Relaxed crystal structures

Tl5IBr8 (I-4), relaxed in r2SCAN+rVV10:
{"group": "I-4", "cell": {"a": 9.488, "c": 10.466}, "sites": [["Tl", "2a", 0, 0, 0], ["Tl", "8g", 0.1105, 0.2657, 0.6019], ["I", "2c", 0, 0.5, 0.25], ["Br", "8g", 0.0565, 0.2208, 0.2593], ["Br", "8g", 0.0797, 0.3104, 0.9023]]}

Tl4PbTeBr8 (I-4), relaxed in r2SCAN+rVV10:
{"group": "I-4", "cell": {"a": 9.277, "c": 10.356}, "sites": [["Pb", "2a", 0, 0, 0], ["Tl", "8g", 0.1081, 0.2537, 0.5924], ["Te", "2c", 0, 0.5, 0.25], ["Br", "8g", 0.0576, 0.2068, 0.2548], ["Br", "8g", 0.0752, 0.2981, 0.9014]]}

In5AlI8 (F-43m), relaxed in r2SCAN+rVV10:
{"group": "F-43m", "cell": {"a": 13.706}, "sites": [["In", "4a", 0, 0, 0], ["In", "16e", 0.6246, 0.6246, 0.6246], ["Al", "4c", 0.25, 0.25, 0.25], ["I", "16e", 0.3573, 0.3573, 0.3573], ["I", "16e", 0.8613, 0.8613, 0.8613]]}

LaIn5I8 (I-4), relaxed in r2SCAN+rVV10:
{"group": "I-4", "cell": {"a": 10.159, "c": 10.355}, "sites": [["La", "2a", 0, 0, 0], ["In", "8g", 0.1234, 0.239, 0.6188], ["In", "2c", 0, 0.5, 0.25], ["I", "8g", 0.068, 0.175, 0.2736], ["I", "8g", 0.0697, 0.3058, 0.9286]]}

TlLaIn4I8 (I-4), relaxed in r2SCAN+rVV10:
{"group": "I-4", "cell": {"a": 10.188, "c": 10.329}, "sites": [["La", "2a", 0, 0, 0], ["In", "8g", 0.1255, 0.239, 0.6191], ["Tl", "2c", 0, 0.5, 0.25], ["I", "8g", 0.0687, 0.1732, 0.2751], ["I", "8g", 0.0694, 0.3055, 0.9298]]}

SrPbIn4I8 (I-4), relaxed in r2SCAN+rVV10:
{"group": "I-4", "cell": {"a": 10.103, "c": 10.348}, "sites": [["Sr", "2a", 0, 0, 0], ["In", "8g", 0.1257, 0.2509, 0.6252], ["Pb", "2c", 0, 0.5, 0.25], ["I", "8g", 0.0676, 0.1866, 0.2983], ["I", "8g", 0.0685, 0.316, 0.9497]]}

BaSrIn4I8 (I-4), relaxed in r2SCAN+rVV10:
{"group": "I-4", "cell": {"a": 10.284, "c": 10.34}, "sites": [["Sr", "2a", 0, 0, 0], ["In", "8g", 0.1284, 0.2479, 0.6253], ["Ba", "2c", 0, 0.5, 0.25], ["I", "8g", 0.0715, 0.1758, 0.3002], ["I", "8g", 0.0665, 0.3136, 0.9496]]}

Tl8SeSBr4 (I-4), relaxed in r2SCAN:
{"group": "I-4", "cell": {"a": 9.621, "c": 10.03}, "sites": [["S", "2a", 0, 0, 0], ["Br", "8g", 0.1275, 0.2503, 0.6226], ["Se", "2c", 0, 0.5, 0.25], ["Tl", "8g", 0.066, 0.1884, 0.2958], ["Tl", "8g", 0.066, 0.3012, 0.9529]]}

KLaIn4I8 (I-4), relaxed in r2SCAN+rVV10:
{"group": "I-4", "cell": {"a": 10.198, "c": 10.394}, "sites": [["La", "2a", 0, 0, 0], ["In", "8g", 0.1251, 0.2378, 0.6197], ["K", "2c", 0, 0.5, 0.25], ["I", "8g", 0.0677, 0.1745, 0.2731], ["I", "8g", 0.07, 0.3043, 0.9276]]}

RbLaIn4I8 (I-4), relaxed in r2SCAN+rVV10:
{"group": "I-4", "cell": {"a": 10.304, "c": 10.335}, "sites": [["La", "2a", 0, 0, 0], ["In", "8g", 0.1269, 0.2373, 0.6209], ["Rb", "2c", 0, 0.5, 0.25], ["I", "8g", 0.0706, 0.1686, 0.2764], ["I", "8g", 0.0691, 0.3025, 0.9299]]}

TlLaGa4I8 (I-4), relaxed in r2SCAN+rVV10:
{"group": "I-4", "cell": {"a": 10.161, "c": 9.771}, "sites": [["La", "2a", 0, 0, 0], ["Ga", "8g", 0.1703, 0.2412, 0.6306], ["Tl", "2c", 0, 0.5, 0.25], ["I", "8g", 0.0653, 0.1739, 0.2925], ["I", "8g", 0.0614, 0.3062, 0.9249]]}

TlLaIn4I4Br4 (I-4), relaxed in r2SCAN:
{"group": "I-4", "cell": {"a": 10.002, "c": 10.399}, "sites": [["La", "2a", 0, 0, 0], ["In", "8g", 0.0853, 0.2131, 0.6216], ["Tl", "2c", 0, 0.5, 0.25], ["Br", "8g", 0.0554, 0.1719, 0.2474], ["I", "8g", 0.0703, 0.3075, 0.9145]]}

NaLaIn4I8 (I-4), relaxed in r2SCAN:
{"group": "I-4", "cell": {"a": 10.103, "c": 10.905}, "sites": [["La", "2a", 0, 0, 0], ["In", "8g", 0.1294, 0.2362, 0.6246], ["Na", "2c", 0, 0.5, 0.25], ["I", "8g", 0.0616, 0.1906, 0.2561], ["I", "8g", 0.0714, 0.3018, 0.9157]]}

TlLaIn4I4Br4 (I-4), relaxed in r2SCAN:
{"group": "I-4", "cell": {"a": 10.19, "c": 10.262}, "sites": [["La", "2a", 0, 0, 0], ["In", "8g", 0.1372, 0.2477, 0.634], ["Tl", "2c", 0, 0.5, 0.25], ["I", "8g", 0.069, 0.1746, 0.285], ["Br", "8g", 0.0695, 0.2781, 0.9329]]}

SrCaGa4I8 (I-4), relaxed in r2SCAN:
{"group": "I-4", "cell": {"a": 10.151, "c": 10.118}, "sites": [["Ca", "2a", 0, 0, 0], ["Ga", "8g", 0.1721, 0.2437, 0.6109], ["Sr", "2c", 0, 0.5, 0.25], ["I", "8g", 0.0616, 0.1883, 0.3207], ["I", "8g", 0.0596, 0.2997, 0.9495]]}

CsLaIn4I8 (I-4), relaxed in r2SCAN+rVV10:
{"group": "I-4", "cell": {"a": 10.447, "c": 10.293}, "sites": [["La", "2a", 0, 0, 0], ["In", "8g", 0.1294, 0.2356, 0.6223], ["Cs", "2c", 0, 0.5, 0.25], ["I", "8g", 0.074, 0.1621, 0.2793], ["I", "8g", 0.0685, 0.2991, 0.9307]]}

RbLaIn4I8 (Pnnm), relaxed in r2SCAN+rVV10:
{"group": "Pnnm", "cell": {"a": 8.552, "b": 14.332, "c": 10.06}, "sites": [["La", "2a", 0, 0, 0], ["Rb", "2b", 0, 0, 0.5], ["In", "8h", 0.0989, 0.313, 0.256], ["I", "8h", 0.2515, 0.0428, 0.224], ["I", "4g", 0.874, 0.2102, 0], ["I", "4g", 0.3722, 0.2729, 0]]}

RbLaIn4I8 (P1), relaxed in r2SCAN+rVV10:
{"group": "P1", "cell": {"a": 8.769, "b": 8.95, "c": 8.923, "alpha": 106.32, "beta": 110.15, "gamma": 109.65}, "sites": [["La", "1a", 0, 0, 0], ["Rb", "1a", 0.3378, 0.52, 0.6349], ["In", "1a", 0.1069, 0.8701, 0.489], ["In", "1a", 0.6579, 0.2887, 0.1583], ["In", "1a", 0.8833, 0.3969, 0.761], ["In", "1a", 0.4935, 0.8281, 0.3305], ["I", "1a", 0.2441, 0.7926, 0.9313], ["I", "1a", 0.1006, 0.4301, 0.1788], ["I", "1a", 0.7677, 0.6845, 0.5652], ["I", "1a", 0.8793, 0.0827, 0.3313], ["I", "1a", 0.3797, 0.1636, 0.3765], ["I", "1a", 0.2329, 0.2117, 0.8424], ["I", "1a", 0.6224, 0.017, 0.7908], ["I", "1a", 0.764, 0.6279, 1.0013]]}

CsLaIn4I8 (P1), relaxed in r2SCAN+rVV10:
{"group": "P1", "cell": {"a": 8.801, "b": 8.923, "c": 9.109, "alpha": 110.22, "beta": 110, "gamma": 106.09}, "sites": [["Cs", "1a", 0, 0, 0], ["La", "1a", 0.2673, 0.5138, 0.6562], ["In", "1a", 0.1411, 0.8991, 0.4404], ["In", "1a", 0.494, 0.6052, 0.2484], ["In", "1a", 0.6623, 0.2895, 0.1642], ["In", "1a", 0.8185, 0.3585, 0.7585], ["I", "1a", 0.0953, 0.4734, 0.2343], ["I", "1a", 0.2324, 0.2456, 0.8282], ["I", "1a", 0.3188, 0.7829, 0.0404], ["I", "1a", 0.4287, 0.2807, 0.4481], ["I", "1a", 0.5154, 0.8965, 0.6992], ["I", "1a", 0.6878, 0.6174, 0.9752], ["I", "1a", 0.8744, 0.1347, 0.3814], ["I", "1a", 0.9377, 0.6441, 0.582]]}

CsLaIn4I8 (P1), relaxed in r2SCAN+rVV10:
{"group": "P1", "cell": {"a": 8.526, "b": 9.027, "c": 9.033, "alpha": 104.86, "beta": 109.36, "gamma": 109.16}, "sites": [["La", "1a", 0, 0, 0], ["Cs", "1a", 0.3155, 0.527, 0.6223], ["In", "1a", 0.1048, 0.879, 0.4798], ["In", "1a", 0.6576, 0.2963, 0.1506], ["In", "1a", 0.8857, 0.4108, 0.7733], ["In", "1a", 0.4823, 0.8405, 0.3489], ["I", "1a", 0.2529, 0.7988, 0.9582], ["I", "1a", 0.098, 0.4173, 0.1573], ["I", "1a", 0.7809, 0.697, 0.5788], ["I", "1a", 0.8644, 0.0743, 0.324], ["I", "1a", 0.3835, 0.1744, 0.3702], ["I", "1a", 0.2249, 0.195, 0.8231], ["I", "1a", 0.6248, 0.0293, 0.7985], ["I", "1a", 0.7562, 0.6342, 0.004]]}
